Relaxed structures from a DFT study of the perfect screw dislocation in SiC (F-43m)

They can include metastable forms and reference structures, such as a clean host or a free molecule. Learned potentials proposed many of the starting structures, and made any amorphous part.

A clean dipole's atoms and cell (144 C and 144 Si atoms), relaxed in r2SCAN:
288
Lattice="16.3234 -15.0965 1.5402 15.8574 15.0965 -1.5403 0 0 6.1609" pbc="T T T"
C 9.508 7.215 -0.704
Si 22.006 7.884 -0.592
C 13.096 4.687 -0.458
Si 20.223 5.374 -0.498
C 20.221 7.259 -0.481
Si 11.295 7.825 -0.529
C 11.294 9.703 -0.474
C 18.445 4.738 -0.412
Si 14.874 5.33 -0.406
C 14.869 7.215 -0.409
Si 16.645 7.861 -0.39
C 16.633 9.747 -0.315
Si 13.065 10.342 -0.334
Si 18.405 10.395 -0.331
C 13.038 12.223 -0.162
C 18.366 12.281 -0.176
Si 14.793 12.879 -0.1
C 1.53 -0.305 0.113
C 28.376 -0.367 0.219
Si 30.138 0.29 0.189
Si 3.286 0.35 0.171
Si 9.681 -2.239 0.309
C 6.861 -0.276 0.312
C 3.258 2.232 0.337
C 24.028 -2.817 0.536
Si 26.513 2.795 0.519
Si 5.03 2.868 0.469
C 5.031 4.748 0.523
Si 24.71 0.297 0.619
C 26.502 4.686 0.603
Si 24.024 -4.7 0.658
C 24.721 2.182 0.672
Si 6.818 5.357 0.691
Si 22.908 5.357 0.85
Si 8.605 7.858 0.785
Si 7.934 -4.7 0.883
Si 8.619 0.297 0.922
C 8.631 2.182 0.869
C 10.412 4.686 0.938
C 22.908 7.244 0.898
C 6.144 -5.321 1.031
C 7.938 -2.817 1.006
Si 10.422 2.795 1.022
C 21.121 4.748 1.018
C 12.193 7.197 1.036
Si 21.121 2.868 1.072
C 15.772 4.711 1.147
Si 12.196 5.314 1.052
Si 17.548 5.357 1.133
C 17.543 7.242 1.137
Si 13.971 7.835 1.128
Si 19.322 7.884 1.089
Si 25.772 -2.238 1.232
C 22.951 -0.277 1.229
C 14.011 2.177 1.199
C 19.349 2.232 1.204
Si 15.783 2.826 1.219
C 13.963 9.719 1.2
C 19.311 9.771 1.168
Si 15.732 10.368 1.249
Si 4.268 -2.155 1.349
C 12.286 -0.367 1.322
C 17.62 -0.305 1.428
Si 14.048 0.29 1.352
Si 19.377 0.35 1.37
C 15.697 12.253 1.403
Si 17.456 12.909 1.416
C 15.93 -2.844 1.678
Si 12.367 -2.245 1.673
Si 17.689 -2.188 1.665
C 4.186 -0.278 1.686
C 31.047 -0.335 1.681
Si 0.627 0.32 1.688
Si 15.965 -4.728 1.832
C 21.28 -2.794 1.821
Si 27.453 0.263 1.837
C 14.244 -12.92 1.882
Si 16.016 -12.271 1.862
C 16.005 -10.385 1.934
Si 17.781 -9.739 1.948
C 17.776 -7.854 1.944
C 14.196 -5.378 1.881
C 19.544 -5.325 1.913
C 10.615 -2.891 1.853
Si 23.038 -2.127 1.865
Si 5.941 0.367 1.854
Si 12.429 -9.783 2.029
C 12.426 -7.899 2.045
Si 14.204 -7.261 1.953
Si 19.555 -7.213 1.992
Si 10.627 -4.762 2.035
Si 21.325 -4.688 1.989
C 25.694 -0.398 1.95
C 5.93 2.241 2.027
C 27.418 2.158 1.999
C 23.141 -7.852 2.183
Si 25.601 5.327 2.193
Si 8.838 -7.239 2.297
C 8.841 -5.353 2.347
C 24.931 -5.353 2.274
Si 7.715 2.83 2.324
Si 23.805 2.829 2.298
C 7.722 4.715 2.286
C 23.812 4.715 2.335
Si 9.51 5.327 2.428
C 9.508 7.215 2.377
Si 22.006 7.884 2.488
Si 26.717 -4.762 2.586
Si 5.234 -4.688 2.632
C 11.328 2.158 2.622
C 22.02 2.241 2.594
C 13.096 4.687 2.622
Si 20.223 5.374 2.583
C 20.221 7.259 2.599
Si 11.295 7.825 2.552
C 11.294 9.703 2.606
C 9.604 -0.397 2.671
Si 13.107 2.8 2.7
Si 18.452 2.854 2.738
C 18.445 4.738 2.669
Si 14.874 5.33 2.674
C 14.869 7.215 2.672
Si 16.645 7.861 2.691
Si 13.065 10.342 2.747
Si 18.405 10.395 2.749
C 26.705 -2.891 2.768
C 5.19 -2.794 2.8
Si 6.947 -2.127 2.757
Si 11.363 0.263 2.784
Si 22.031 0.367 2.767
C 16.683 2.205 2.782
C 16.633 9.747 2.766
Si 28.457 -2.245 2.948
C 14.957 -0.335 2.94
C 20.277 -0.278 2.936
Si 16.717 0.32 2.933
C 13.038 12.223 2.919
C 18.366 12.281 2.904
Si 14.793 12.879 2.981
C 13.271 -2.873 3.243
Si 15.026 -2.218 3.181
C 1.53 -0.305 3.193
C 18.599 -2.815 3.257
Si 20.359 -2.155 3.273
C 28.377 -0.367 3.299
Si 30.138 0.29 3.27
Si 3.286 0.35 3.252
C 16.916 -12.892 3.379
Si 18.685 -12.243 3.423
C 16.866 -5.35 3.396
Si 13.298 -4.755 3.415
Si 18.638 -4.702 3.412
Si 9.682 -2.238 3.39
C 6.861 -0.277 3.392
C 3.258 2.232 3.417
Si 13.34 -12.296 3.461
C 13.329 -10.409 3.539
C 18.678 -10.359 3.493
Si 15.107 -9.766 3.487
C 15.102 -7.881 3.49
Si 16.878 -7.235 3.471
Si 5.03 2.868 3.55
Si 20.456 -9.722 3.579
C 20.454 -7.838 3.562
Si 11.528 -7.271 3.61
C 11.527 -5.393 3.555
C 22.234 -5.321 3.59
C 24.028 -2.817 3.616
Si 26.513 2.795 3.599
C 5.031 4.748 3.603
Si 22.239 -7.213 3.673
Si 24.024 -4.7 3.738
Si 24.71 0.297 3.7
C 26.502 4.686 3.684
C 9.741 -7.882 3.785
C 24.721 2.182 3.752
Si 6.818 5.357 3.772
C 8.631 2.182 3.949
Si 22.908 5.357 3.93
Si 8.605 7.858 3.865
Si 7.934 -4.7 3.963
Si 8.619 0.298 4.002
C 10.412 4.686 4.018
C 22.908 7.244 3.978
C 6.144 -5.321 4.112
C 7.938 -2.817 4.086
Si 10.422 2.795 4.103
C 21.121 4.748 4.098
Si 12.196 5.314 4.132
C 12.193 7.197 4.116
Si 21.121 2.868 4.152
C 15.772 4.711 4.227
Si 17.548 5.357 4.213
C 17.543 7.242 4.218
Si 13.971 7.835 4.208
Si 19.322 7.884 4.17
C 19.311 9.771 4.249
Si 25.772 -2.239 4.312
C 22.951 -0.277 4.309
C 14.011 2.177 4.28
C 19.349 2.232 4.285
Si 15.783 2.826 4.3
C 13.963 9.719 4.28
Si 15.732 10.368 4.329
Si 4.268 -2.155 4.429
C 12.286 -0.367 4.402
Si 14.048 0.29 4.432
C 17.62 -0.305 4.509
Si 19.377 0.35 4.45
C 15.697 12.253 4.484
Si 17.456 12.909 4.497
Si 17.689 -2.188 4.745
C 15.93 -2.844 4.758
Si 12.366 -2.245 4.754
C 4.186 -0.278 4.766
C 31.047 -0.335 4.761
Si 0.627 0.32 4.769
Si 16.016 -12.271 4.942
Si 15.965 -4.729 4.913
C 10.615 -2.891 4.933
C 21.28 -2.794 4.901
Si 23.038 -2.127 4.945
Si 27.453 0.263 4.918
Si 5.941 0.368 4.935
C 14.244 -12.92 4.962
C 16.005 -10.385 5.015
Si 17.781 -9.739 5.029
C 17.776 -7.854 5.024
Si 14.204 -7.261 5.034
C 14.196 -5.378 4.962
C 19.545 -5.325 4.993
C 25.694 -0.398 5.03
Si 12.429 -9.783 5.11
C 12.426 -7.899 5.126
Si 19.555 -7.213 5.072
Si 10.627 -4.762 5.115
Si 21.325 -4.688 5.07
C 5.93 2.241 5.108
C 27.418 2.158 5.08
C 23.141 -7.852 5.263
Si 25.601 5.327 5.273
Si 8.838 -7.239 5.377
C 8.841 -5.353 5.428
C 24.931 -5.353 5.355
Si 7.715 2.83 5.404
Si 23.805 2.829 5.378
C 7.722 4.715 5.366
C 23.812 4.715 5.416
Si 9.51 5.327 5.509
Si 26.717 -4.762 5.667
Si 5.234 -4.688 5.713
C 11.328 2.158 5.703
C 22.02 2.241 5.674
C 26.705 -2.891 5.849
Si 6.947 -2.127 5.837
C 9.604 -0.398 5.752
Si 22.031 0.367 5.848
Si 13.107 2.8 5.781
Si 18.452 2.854 5.819
C 5.19 -2.794 5.881
Si 11.363 0.263 5.865
C 16.683 2.205 5.863
Si 28.457 -2.245 6.028
C 14.957 -0.335 6.021
C 20.277 -0.278 6.016
Si 16.717 0.32 6.014
C 13.271 -2.873 6.323
C 18.599 -2.815 6.338
Si 15.026 -2.218 6.261
Si 20.359 -2.155 6.353
C 16.916 -12.892 6.46
Si 13.34 -12.296 6.542
Si 18.685 -12.243 6.504
C 16.866 -5.35 6.476
Si 13.298 -4.755 6.495
Si 18.638 -4.702 6.493
C 13.329 -10.409 6.62
C 18.678 -10.359 6.573
Si 15.107 -9.766 6.568
C 15.102 -7.881 6.57
C 20.454 -7.838 6.643
Si 16.878 -7.235 6.551
C 11.527 -5.393 6.636
Si 20.456 -9.722 6.659
Si 11.528 -7.271 6.69
C 22.234 -5.321 6.67
Si 22.239 -7.213 6.754
C 9.741 -7.882 6.865

A clean dipole's atoms and cell (144 C and 144 Si atoms), relaxed in r2SCAN:
288
Lattice="16.3671 -15.1168 1.54 15.8743 15.1168 -1.5401 0 0 6.1609" pbc="T T T"
Si 23.153 7.87 -0.748
C 10.641 7.188 -0.564
C 21.36 7.274 -0.591
Si 10.643 5.305 -0.516
Si 12.423 7.83 -0.461
Si 19.551 10.425 -0.46
C 14.236 4.708 -0.38
C 19.581 4.759 -0.438
Si 16.011 5.357 -0.375
C 16 7.244 -0.408
Si 17.779 7.891 -0.438
C 12.419 9.715 -0.432
C 17.77 9.779 -0.397
Si 14.193 10.365 -0.363
Si 14.264 2.821 -0.271
C 14.174 12.25 -0.252
Si 15.936 12.91 -0.221
C 10.924 -0.393 0.05
Si 31.343 0.306 0.018
Si 23.101 0.418 -0.031
C 15.881 14.795 -0.027
Si 4.423 0.369 0.068
C 19.771 -2.81 0.312
Si 10.877 -2.281 0.297
C 4.374 2.249 0.298
Si 27.687 2.781 0.324
Si 21.545 -2.158 0.37
C 25.907 2.117 0.413
C 9.128 -2.991 0.524
Si 6.148 2.869 0.504
Si 9.095 -4.819 0.601
C 6.143 4.755 0.584
C 23.401 -5.346 0.67
Si 24.062 5.345 0.694
C 24.065 7.232 0.738
C 7.285 -5.363 0.841
Si 7.938 5.34 0.817
C 7.943 7.229 0.774
Si 25.186 -4.744 0.913
C 22.26 4.784 0.921
Si 9.737 7.828 0.931
C 25.167 -2.82 0.992
Si 22.257 2.923 0.998
Si 20.463 7.906 0.987
C 20.46 9.797 1.035
Si 5.422 -2.137 1.144
C 8.271 -0.462 1.122
C 9.805 2.144 1.076
C 11.552 4.684 1.069
Si 13.332 5.326 1.135
Si 18.685 5.383 1.111
C 13.322 7.213 1.097
C 18.68 7.27 1.085
Si 15.1 7.86 1.132
Si 11.518 10.343 1.094
C 3.65 -2.8 1.201
Si 26.956 -2.252 1.215
C 20.493 2.25 1.213
Si 11.576 2.795 1.18
C 16.909 4.736 1.174
C 15.09 9.747 1.169
Si 16.865 10.397 1.17
C 15.165 2.194 1.307
Si 16.931 2.849 1.282
C 16.837 12.283 1.283
C 26.853 -0.376 1.458
C 18.751 -0.293 1.535
Si 1.753 0.339 1.549
Si 9.948 0.266 1.463
Si 15.226 0.307 1.512
Si 28.656 0.279 1.545
Si 20.486 0.359 1.451
C 13.474 -0.351 1.558
C 5.318 -0.256 1.577
C 15.411 -12.923 1.748
Si 13.519 -2.236 1.748
Si 17.177 -12.267 1.771
C 17.083 -2.834 1.769
Si 18.849 -2.176 1.785
C 28.602 2.161 1.809
Si 3.475 2.875 1.841
C 17.155 -10.38 1.878
Si 13.575 -9.795 1.916
Si 18.931 -9.734 1.941
Si 15.346 -7.258 1.919
C 15.336 -5.371 1.883
Si 17.111 -4.72 1.882
C 11.755 -2.889 1.853
C 11.793 -10.442 1.981
C 13.567 -7.907 1.955
C 18.926 -7.846 1.967
C 20.706 -5.317 2.018
Si 11.765 -4.773 1.958
Si 8.181 -2.25 2.01
Si 9.985 -7.287 2.121
Si 20.709 -7.207 2.065
C 9.986 -5.408 2.121
Si 22.498 -4.696 2.148
C 22.507 -2.794 2.053
Si 6.998 0.445 2.106
C 7.054 2.309 2.097
Si 24.98 2.803 2.097
C 24.98 4.695 2.161
Si 23.156 7.878 2.333
Si 6.378 -4.696 2.444
C 8.859 4.697 2.431
C 26.106 -5.409 2.471
C 6.386 -2.794 2.539
Si 23.119 0.444 2.486
C 23.174 2.308 2.495
Si 8.86 2.805 2.496
Si 21.363 5.393 2.503
C 10.637 7.206 2.517
C 21.363 7.277 2.494
Si 24.302 -2.25 2.582
C 19.583 4.761 2.644
Si 10.645 5.315 2.565
Si 12.421 7.837 2.619
Si 17.778 7.888 2.642
C 12.412 9.723 2.649
Si 19.549 10.419 2.62
C 27.876 -2.889 2.739
C 14.232 4.703 2.701
Si 16.008 5.354 2.705
C 15.999 7.241 2.672
C 17.769 9.775 2.683
Si 14.189 10.369 2.718
Si 2.728 -2.176 2.807
Si 29.64 -2.237 2.844
C 12.482 2.16 2.783
C 17.831 2.226 2.843
Si 14.256 2.814 2.811
Si 19.597 2.876 2.751
C 14.164 12.256 2.829
Si 15.93 12.911 2.861
C 29.594 -0.351 3.034
C 21.439 -0.257 3.016
Si 12.535 0.279 3.047
Si 17.874 0.339 3.043
C 10.732 -0.376 3.135
C 2.631 -0.293 3.057
C 16.127 -0.321 3.08
Si 26.069 0.266 3.129
Si 31.347 0.307 3.08
Si 4.366 0.36 3.141
C 15.867 14.797 3.057
C 18.077 -12.891 3.29
Si 14.502 -12.302 3.321
C 14.42 -2.866 3.304
Si 16.183 -2.207 3.273
C 14.478 -10.413 3.431
Si 16.255 -9.762 3.427
C 18.016 -5.338 3.449
Si 14.44 -4.751 3.415
C 19.771 -2.799 3.391
Si 10.835 -2.252 3.377
Si 21.543 -2.137 3.448
C 4.372 2.25 3.379
Si 27.697 2.795 3.414
C 19.828 -10.358 3.489
C 16.245 -7.874 3.46
Si 12.67 -7.285 3.513
Si 18.025 -7.227 3.49
C 12.666 -5.401 3.484
Si 19.797 -4.692 3.512
C 24.392 -0.462 3.47
C 25.926 2.144 3.516
Si 10.894 -9.808 3.568
Si 21.608 -9.726 3.629
C 10.89 -7.926 3.616
C 21.607 -7.845 3.638
C 9.046 -2.82 3.6
Si 6.136 2.924 3.595
Si 9.066 -4.744 3.679
C 6.139 4.784 3.672
Si 23.399 -7.247 3.798
C 23.405 -5.363 3.751
Si 24.058 5.34 3.773
C 24.063 7.229 3.815
C 7.28 -5.346 3.922
Si 7.941 5.346 3.9
C 7.944 7.232 3.857
Si 25.216 -4.819 3.991
C 22.264 4.755 4.008
Si 9.737 7.829 4.03
C 25.249 -2.991 4.068
Si 22.268 2.869 4.088
C 11.546 4.674 4.149
Si 20.459 7.905 4.068
C 20.453 9.79 4.117
Si 5.424 -2.158 4.223
C 9.786 2.117 4.179
Si 13.329 5.322 4.215
Si 18.683 5.382 4.192
C 13.321 7.211 4.176
C 18.677 7.268 4.165
Si 15.1 7.86 4.212
C 15.091 9.747 4.247
Si 11.517 10.339 4.187
Si 16.867 10.398 4.249
C 3.65 -2.81 4.28
Si 26.998 -2.281 4.295
C 20.495 2.249 4.294
Si 11.566 2.781 4.267
C 16.908 4.736 4.254
C 15.164 2.193 4.385
Si 16.93 2.849 4.361
C 16.841 12.286 4.361
C 27.044 -0.393 4.543
Si 20.544 0.369 4.524
C 13.472 -0.354 4.606
C 5.26 -0.291 4.633
C 18.782 -0.286 4.612
Si 1.75 0.339 4.64
Si 15.222 0.306 4.574
Si 28.739 0.278 4.628
Si 6.98 0.417 4.623
Si 9.902 0.241 4.721
C 15.411 -12.923 4.825
Si 17.177 -12.268 4.85
Si 13.515 -2.24 4.816
C 11.751 -2.895 4.91
C 17.087 -2.83 4.852
Si 18.854 -2.17 4.867
C 28.621 2.162 4.889
Si 3.474 2.875 4.924
C 17.155 -10.381 4.958
Si 13.578 -9.79 4.998
Si 18.93 -9.736 5.021
C 13.569 -7.903 5.037
C 18.924 -7.85 5.047
Si 15.347 -7.256 5.001
C 15.338 -5.369 4.966
Si 11.763 -4.778 5.026
Si 17.113 -4.718 4.964
C 11.799 -10.433 5.066
Si 20.706 -7.215 5.144
C 20.7 -5.328 5.095
C 22.488 -2.822 5.112
C 24.385 -0.471 5.145
Si 9.983 -7.29 5.183
C 9.982 -5.41 5.17
Si 22.488 -4.71 5.22
C 7.043 2.24 5.156
Si 24.961 2.798 5.179
C 24.97 4.692 5.243
Si 8.175 -2.301 5.267
Si 6.367 -4.71 5.533
Si 24.295 -2.301 5.486
C 8.85 4.69 5.51
C 26.104 -5.408 5.583
C 6.367 -2.822 5.641
C 8.264 -0.471 5.608
C 23.164 2.241 5.598
Si 8.84 2.797 5.574
Si 21.36 5.395 5.574
C 27.872 -2.895 5.843
Si 19.595 2.874 5.829
Si 2.734 -2.17 5.886
Si 29.636 -2.24 5.937
C 12.5 2.164 5.864
C 17.828 2.225 5.922
Si 26.022 0.241 6.032
C 29.593 -0.354 6.147
C 2.661 -0.286 6.141
C 21.381 -0.291 6.12
Si 12.618 0.279 6.125
Si 17.87 0.339 6.113
C 16.114 -0.32 6.156
C 18.074 -12.891 6.371
Si 14.51 -12.296 6.403
C 14.411 -2.861 6.384
Si 16.177 -2.206 6.352
C 14.482 -10.41 6.512
Si 16.257 -9.761 6.508
C 16.247 -7.874 6.541
C 18.016 -5.341 6.53
Si 14.435 -4.748 6.495
C 19.828 -10.356 6.57
Si 10.887 -9.805 6.648
Si 12.666 -7.282 6.593
Si 18.025 -7.228 6.571
C 12.658 -5.395 6.564
Si 19.796 -4.698 6.592
Si 21.607 -9.719 6.719
C 10.881 -7.914 6.696
C 21.608 -7.837 6.723
Si 23.402 -7.238 6.881

A clean dipole's atoms and cell (144 C and 144 Si atoms), relaxed in r2SCAN:
288
Lattice="16.497 -15.1259 1.5402 15.761 15.1259 -1.5403 0 0 6.1609" pbc="T T T"
C 9.503 7.197 -0.684
Si 20.236 5.419 -0.491
Si 11.309 7.751 -0.527
Si 22.03 7.946 -0.539
C 11.335 9.577 -0.45
C 18.457 4.758 -0.433
Si 14.87 5.323 -0.436
C 14.859 7.213 -0.403
C 20.235 7.312 -0.447
Si 16.634 7.875 -0.366
C 16.599 9.764 -0.252
Si 13.066 10.319 -0.285
Si 18.361 10.44 -0.234
C 13.071 12.208 -0.071
C 18.24 12.322 0.021
Si 14.752 12.892 0.024
C 26.962 -3.044 0.337
C 1.5 -0.298 0.251
Si 30.168 0.272 0.332
Si 3.261 0.363 0.321
C 28.398 -0.399 0.408
C 3.235 2.252 0.412
C 8.407 -2.843 0.504
C 6.795 -0.186 0.489
Si 5.004 2.919 0.512
C 5 4.798 0.519
Si 26.533 2.797 0.622
C 26.536 4.684 0.647
Si 6.792 5.398 0.633
Si 8.124 -4.726 0.718
Si 8.593 0.339 0.663
C 8.604 2.224 0.709
Si 24.2 -4.726 0.818
Si 22.816 -1.95 0.81
C 24.737 2.244 0.826
Si 8.593 7.845 0.811
Si 24.725 0.372 0.881
Si 10.401 2.79 0.916
C 10.405 4.679 0.893
Si 22.922 5.396 0.91
C 22.923 7.284 0.948
C 24.362 -2.844 1.03
Si 21.135 2.914 1.037
C 21.13 4.794 1.025
Si 12.194 5.288 1.024
C 12.191 7.168 1.049
C 6.29 -5.268 1.101
C 22.932 -0.124 1.062
C 14.002 2.15 1.11
C 19.365 2.249 1.128
Si 15.783 2.816 1.143
C 15.774 4.707 1.111
Si 17.553 5.371 1.115
Si 13.963 7.823 1.145
Si 19.323 7.929 1.126
C 12.236 -0.423 1.154
Si 14.024 0.257 1.216
Si 19.392 0.361 1.221
C 17.544 7.262 1.155
C 19.297 9.821 1.244
C 17.63 -0.3 1.286
C 13.938 9.708 1.256
Si 15.694 10.38 1.325
C 15.978 -2.861 1.538
C 21.265 -2.76 1.457
Si 17.711 -2.186 1.485
C 15.61 12.265 1.544
Si 17.343 12.94 1.597
Si 12.4 -2.288 1.675
Si 4.23 -2.145 1.667
C 14.307 -5.417 1.826
C 19.665 -5.305 1.837
Si 16.062 -4.745 1.757
C 31.096 -0.351 1.817
Si 0.597 0.323 1.821
Si 16.154 -12.305 1.939
C 17.913 -7.863 1.927
Si 14.331 -7.302 1.936
Si 21.441 -4.626 1.864
C 4.162 -0.258 1.851
C 14.377 -12.966 1.974
C 16.144 -10.416 1.971
Si 17.922 -9.754 1.967
C 12.56 -7.957 2.032
Si 19.691 -7.197 1.955
Si 27.416 0.229 2.046
Si 5.914 0.417 2.001
Si 29.222 2.775 2.006
Si 12.564 -9.836 2.057
C 23.29 -7.841 2.134
Si 10.762 -4.848 2.104
C 26.94 -3.023 2.079
Si 9.195 -2.225 2.132
C 27.43 2.136 2.107
C 5.901 2.295 2.065
C 8.968 -5.408 2.235
C 9.459 -0.331 2.245
Si 7.699 2.873 2.212
C 7.7 4.758 2.213
Si 25.627 5.319 2.231
Si 8.961 -7.282 2.27
C 25.097 -5.408 2.387
C 25.588 -0.33 2.376
Si 23.826 2.87 2.41
C 23.827 4.752 2.409
Si 9.5 5.328 2.39
C 9.495 7.215 2.395
Si 26.891 -4.848 2.518
C 10.811 -3.023 2.542
Si 25.324 -2.225 2.489
C 11.301 2.133 2.515
Si 22.019 7.943 2.541
Si 11.286 0.228 2.576
Si 22.043 0.417 2.62
C 22.029 2.293 2.557
Si 13.096 2.768 2.616
C 13.096 4.655 2.579
C 18.455 4.759 2.646
Si 14.874 5.317 2.645
Si 20.233 5.42 2.588
C 20.228 7.311 2.633
Si 11.275 7.829 2.551
C 11.245 9.755 2.625
C 16.692 2.21 2.699
Si 18.465 2.869 2.669
C 14.868 7.205 2.678
Si 16.639 7.87 2.714
Si 5.312 -4.626 2.758
C 14.966 -0.35 2.804
C 20.29 -0.258 2.771
Si 16.726 0.323 2.8
C 16.608 9.757 2.827
Si 13.021 10.351 2.794
Si 18.367 10.431 2.844
Si 28.528 -2.288 2.947
Si 20.359 -2.145 2.954
C 12.883 12.228 2.995
C 18.607 -2.804 3.06
Si 15.12 -2.234 3.057
C 18.24 12.312 3.099
Si 14.669 12.893 3.096
C 13.439 -2.917 3.152
C 5.136 -2.76 3.164
C 16.967 -5.362 3.333
Si 18.729 -4.687 3.316
C 1.501 -0.3 3.336
Si 17.002 -7.251 3.447
Si 13.433 -4.807 3.367
Si 30.153 0.257 3.403
Si 3.263 0.361 3.4
C 17.061 -12.917 3.463
Si 18.834 -12.257 3.492
C 18.825 -10.367 3.515
Si 15.238 -9.803 3.517
C 15.227 -7.913 3.484
C 20.603 -7.812 3.529
C 11.703 -5.549 3.532
C 22.419 -5.268 3.521
C 28.365 -0.423 3.467
C 3.237 2.25 3.494
C 13.457 -10.455 3.583
Si 20.604 -9.704 3.573
Si 11.677 -7.375 3.608
Si 22.398 -7.179 3.62
C 8.233 -2.844 3.592
C 6.803 -0.124 3.559
Si 5.007 2.915 3.585
C 5.002 4.795 3.597
Si 8.596 0.372 3.74
Si 26.53 2.79 3.708
C 26.534 4.681 3.733
Si 6.794 5.398 3.713
C 9.87 -7.93 3.766
Si 8.071 -4.725 3.804
Si 6.687 -1.95 3.811
C 8.608 2.244 3.795
Si 24.253 -4.725 3.904
C 24.733 2.224 3.913
Si 8.597 7.85 3.903
Si 24.722 0.34 3.959
Si 10.404 2.798 3.997
C 10.407 4.686 3.971
Si 22.923 5.4 3.988
C 22.925 7.289 4.023
C 24.536 -2.843 4.118
C 22.925 -0.186 4.133
Si 21.133 2.92 4.109
C 21.13 4.799 4.102
Si 12.196 5.293 4.085
C 12.192 7.175 4.096
C 6.26 -5.273 4.186
C 12.269 -0.399 4.214
C 14.009 2.159 4.191
C 19.364 2.252 4.209
Si 15.786 2.82 4.224
C 15.775 4.708 4.194
Si 17.552 5.369 4.197
C 17.541 7.257 4.238
Si 13.964 7.829 4.212
Si 19.317 7.92 4.21
C 10.833 -3.044 4.285
Si 14.039 0.272 4.291
Si 19.39 0.364 4.3
C 13.941 9.716 4.311
C 19.283 9.804 4.331
C 17.629 -0.298 4.37
Si 15.698 10.385 4.392
C 21.215 -2.818 4.504
Si 12.467 -2.271 4.582
Si 17.712 -2.184 4.576
Si 22.882 -1.989 4.611
C 15.608 12.269 4.591
C 15.976 -2.857 4.651
Si 4.202 -2.158 4.749
Si 17.344 12.942 4.666
C 14.309 -5.41 4.931
C 19.651 -5.321 4.912
Si 16.066 -4.741 4.85
Si 21.419 -4.659 4.931
C 31.077 -0.352 4.896
C 4.166 -0.262 4.935
Si 0.59 0.317 4.899
C 14.37 -12.976 5.05
Si 16.15 -12.311 5.017
C 16.141 -10.421 5.048
Si 17.919 -9.758 5.045
C 17.909 -7.869 5.004
Si 14.332 -7.298 5.03
Si 19.684 -7.206 5.033
Si 10.775 -4.837 5.004
Si 9.299 -2.239 5.046
C 12.559 -7.952 5.147
Si 27.433 0.215 5.133
Si 5.909 0.458 5.087
Si 29.226 2.766 5.086
Si 12.562 -9.834 5.158
C 23.293 -7.838 5.219
C 27.435 2.126 5.188
C 5.897 2.315 5.154
Si 8.964 -7.275 5.339
C 8.979 -5.399 5.283
C 9.481 -0.344 5.312
Si 7.699 2.877 5.297
C 7.699 4.757 5.296
Si 25.63 5.331 5.311
C 25.108 -5.399 5.5
C 25.609 -0.345 5.471
Si 23.83 2.88 5.485
C 23.83 4.762 5.487
Si 9.498 5.321 5.471
Si 11.304 0.217 5.65
C 11.306 2.129 5.595
C 22.027 2.317 5.629
Si 25.428 -2.239 5.737
Si 22.039 0.459 5.695
Si 13.095 2.774 5.696
C 13.089 4.67 5.659
Si 26.904 -4.837 5.778
C 20.295 -0.261 5.848
C 16.689 2.205 5.781
Si 18.465 2.867 5.751
Si 5.29 -4.659 5.852
C 14.949 -0.353 5.886
Si 16.719 0.317 5.883
Si 20.332 -2.158 6.034
C 18.608 -2.813 6.144
Si 15.037 -2.233 6.146
C 13.251 -2.898 6.247
Si 28.596 -2.271 6.2
Si 6.753 -1.989 6.171
C 5.086 -2.818 6.279
C 16.976 -5.369 6.415
Si 13.389 -4.775 6.449
Si 18.735 -4.695 6.399
C 17.056 -12.92 6.542
Si 17.007 -7.256 6.528
Si 18.832 -12.259 6.572
C 18.822 -10.368 6.595
Si 15.242 -9.809 6.597
C 15.236 -7.921 6.564
C 20.596 -7.817 6.609
C 11.613 -5.37 6.618
C 22.389 -5.274 6.597
C 13.464 -10.472 6.663
Si 20.601 -9.709 6.654
Si 11.643 -7.296 6.691
Si 22.387 -7.183 6.701
C 9.864 -7.909 6.847
